Relaxed point defects in RuIr3Ga4 (Im-3m)

Each is one defect in a periodic cell, named by the atoms that it adds and removes. Nearby atoms may have rearranged, and its site needn't be the most stable one. Unless it was free, the lattice is the bulk crystal's, which may come from another functional.

One Ir vacancy (Ga32Ir23Ru8), relaxed in r2SCAN:
63
Lattice="6.0285 6.0285 -6.0285 6.0285 6.0285 6.0285 6.0285 -6.0285 6.0285" pbc="T T T"
Ru 3.014 3.014 -3.014
Ir 6.028 3.014 -3.014
Ir 6.028 6.023 -3.014
Ir 9.024 6.044 -3.014
Ga 4.515 1.508 -1.5
Ga 7.541 1.508 -1.5
Ga 7.541 4.521 -1.5
Ga 10.544 4.528 -1.508
Ga 10.546 7.527 -1.498
Ir 3.014 0 0
Ir 9.043 0 0
Ru 12.057 0.019 0.019
Ir 6.028 3.014 0.007
Ir 9.062 3.014 0.016
Ir 9.043 6.028 0
Ru 12.057 6.009 0.019
Ga 4.515 -1.5 1.508
Ga 7.541 -1.5 1.508
Ga 4.517 1.498 1.498
Ga 7.54 1.498 1.498
Ga 7.54 4.53 1.498
Ga 7.541 7.529 1.508
Ga 10.544 7.536 1.5
Ga 10.613 1.566 1.566
Ga 13.501 1.566 1.566
Ga 10.613 4.463 1.566
Ga 13.501 4.463 1.566
Ru 3.014 -3.014 3.014
Ir 6.028 -3.014 3.014
Ir 6.028 0.007 3.014
Ir 9.062 0.016 3.014
Ir 6.028 3.014 3.014
Ru 9.048 3.014 3.014
Ru 15.066 3.014 3.014
Ir 6.028 6.022 3.014
Ir 9.062 6.013 3.014
Ir 12.057 6.034 3.014
Ir 15.052 6.013 3.014
Ga 7.541 -1.5 4.521
Ga 10.544 -1.508 4.528
Ga 7.54 1.498 4.53
Ga 10.613 1.566 4.463
Ga 13.501 1.566 4.463
Ga 7.54 4.53 4.53
Ga 10.613 4.463 4.463
Ga 13.501 4.463 4.463
Ga 16.574 4.53 4.53
Ga 7.541 7.529 4.521
Ga 16.572 7.529 4.521
Ir 6.028 -3.014 6.023
Ir 9.024 -3.014 6.044
Ir 9.043 0 6.028
Ru 12.057 0.019 6.009
Ir 6.028 3.014 6.022
Ir 9.062 3.014 6.013
Ir 12.057 3.014 6.034
Ir 15.052 3.014 6.013
Ru 12.057 6.009 6.009
Ga 10.546 -1.498 7.527
Ga 7.541 1.508 7.529
Ga 10.544 1.5 7.536
Ga 7.541 4.521 7.529
Ga 16.572 4.521 7.529
